Relaxed surfaces of BaRuO3 (R-3m)

Miller indices refer to the conventional cell with roughly a = 5.8 Å, c = 21.6 Å. A slab's termination, or an adsorbate's site, needn't be the most stable one. Unless it was free, the lattice is the bulk crystal's, which may come from another functional.

A (02-21) slab (15 Ba, 45 O and 15 Ru atoms, net moment 9.7 μB), relaxed in r2SCAN with the first 31 atoms held:
75
Lattice="5.8009 0 0 -2.9005 14.461 0 0 0 29.222" pbc="T T F"
Ru 2.9 10.134 12.142
Ru 2.9 12.634 12.422
Ba 0 1.711 12.839
O -1.524 8.783 12.751
O 1.524 8.783 12.751
O 2.9 1.571 12.939
Ba 0 6.377 13.376
O 2.9 6.377 13.376
O -1.45 13.607 13.376
O 1.45 13.607 13.376
O 2.9 11.182 13.814
Ba 0 11.043 13.914
O 1.524 3.97 14.001
O 4.277 3.97 14.001
Ru 2.9 0.119 14.33
Ru 2.9 2.619 14.611
Ru 2.9 5.119 14.892
O 1.524 1.268 15.221
O 4.277 1.268 15.221
Ba 2.9 8.656 15.308
O 0 8.517 15.408
O 1.45 6.092 15.846
O 4.351 6.092 15.846
O 0 13.322 15.846
Ba 2.9 13.322 15.846
O 2.9 3.667 16.283
Ba 0 3.527 16.383
O -1.377 10.916 16.471
O 1.377 10.916 16.471
Ru 0 7.065 16.8
Ru 0 9.565 17.08
O 0.106 2.091 7.911
Ba 2.983 2.395 7.987
Ba 2.915 6.801 8.696
O -0.079 7.187 8.74
O 4.031 0.19 8.791
O 1.363 4.687 8.888
O 4.419 4.527 8.986
Ru -0.159 0.79 9.464
Ru 0.13 3.173 9.513
Ru -0.019 5.696 9.897
O 1.545 1.864 10.099
O 2.93 8.987 10.419
Ba 0.011 9.204 10.544
O 4.303 6.506 10.985
O 1.445 6.553 10.967
Ba -0.045 13.759 10.962
O 2.885 14.073 10.983
O -0.011 4.104 11.255
Ba 2.877 4.145 11.537
O -1.511 11.495 11.522
O 1.532 11.436 11.556
Ru 2.894 7.622 11.88
Ru 0.002 12.062 17.432
O -1.396 8.221 17.649
O 1.397 8.21 17.651
O 0.001 0.964 17.82
Ba 2.903 1.119 17.819
O -0.007 5.653 18.169
O 1.515 12.939 18.348
Ba 2.899 5.914 18.355
O -1.514 12.933 18.358
Ba 2.902 10.414 18.661
O 0.009 10.573 18.739
O 1.345 3.302 18.934
O 4.453 3.298 18.935
Ru 2.904 14.056 19.163
Ru 0.001 2.005 19.572
Ru -0.003 4.685 19.877
O 1.36 0.718 20.093
O 4.448 0.711 20.095
O 1.44 5.485 20.618
O 4.354 5.482 20.621
O 0 3.121 21.16
Ba 2.899 3.282 21.153

A (11-23) slab (12 Ba, 36 O and 12 Ru atoms, net moment 9.9 μB), relaxed in r2SCAN with the first 24 atoms held:
60
Lattice="7.9104 0 0 2.0825 9.8026 0 0 0 27.2156" pbc="T T F"
O 5.429 6.574 11.498
O 2.482 6.429 11.778
Ba 1.563 1.402 11.861
O 6.869 2.822 12.272
Ru 3.955 7.724 12.272
O 7.91 7.724 12.272
Ba 4.265 4.243 12.683
O 5.429 9.019 12.766
O 2.482 8.873 13.046
O 1.399 3.953 13.243
Ru 6.243 7.242 13.202
Ba 5.828 0.496 13.608
O 6.869 5.397 13.608
Ru 7.496 3.553 14.014
O 4.429 6.841 13.973
O 3.346 1.921 14.17
O 0.399 1.776 14.449
Ba 1.563 6.551 14.533
Ru 1.873 3.07 14.943
O 5.828 3.07 14.943
O 6.869 7.972 14.943
O 3.346 4.365 15.438
Ba 4.265 9.392 15.354
O 8.31 4.22 15.717
O 3.427 3.631 7.939
Ba 0.065 0.19 8.56
O 1.246 4.933 8.827
O 2.502 1.244 8.861
O 5.535 1.307 8.866
Ru 1.74 3.163 8.863
Ru 4.02 2.503 9.335
Ba 3.452 6.017 9.319
O 8.852 7.792 9.611
O 8.031 2.517 9.757
O 5.399 3.901 10.07
Ba 6.418 9.034 10.212
O 3.491 8.61 10.447
Ru 6.198 2.149 10.536
Ba 7.746 5.199 10.938
O 6.91 0.333 11.04
O 4.345 1.74 11.217
Ru 9.587 8.228 11.316
Ru 4.19 2.578 15.908
O 9.286 9.057 15.969
O 4.872 0.745 16.185
Ba 5.966 5.63 16.287
O 2.34 2.251 16.66
Ru 7.433 8.712 16.697
O 3.305 7.024 16.815
Ba 7.269 1.73 17.137
O 8.259 6.953 17.154
O 5.731 8.329 17.427
O 4.954 3.288 17.474
Ru 1.826 8.141 17.73
Ba 2.787 4.639 18.115
O 3.242 9.411 18.061
Ru 4.18 7.632 18.41
O 8.34 9.292 18.356
O 4.988 6.092 18.859
O 2.429 7.106 19.24
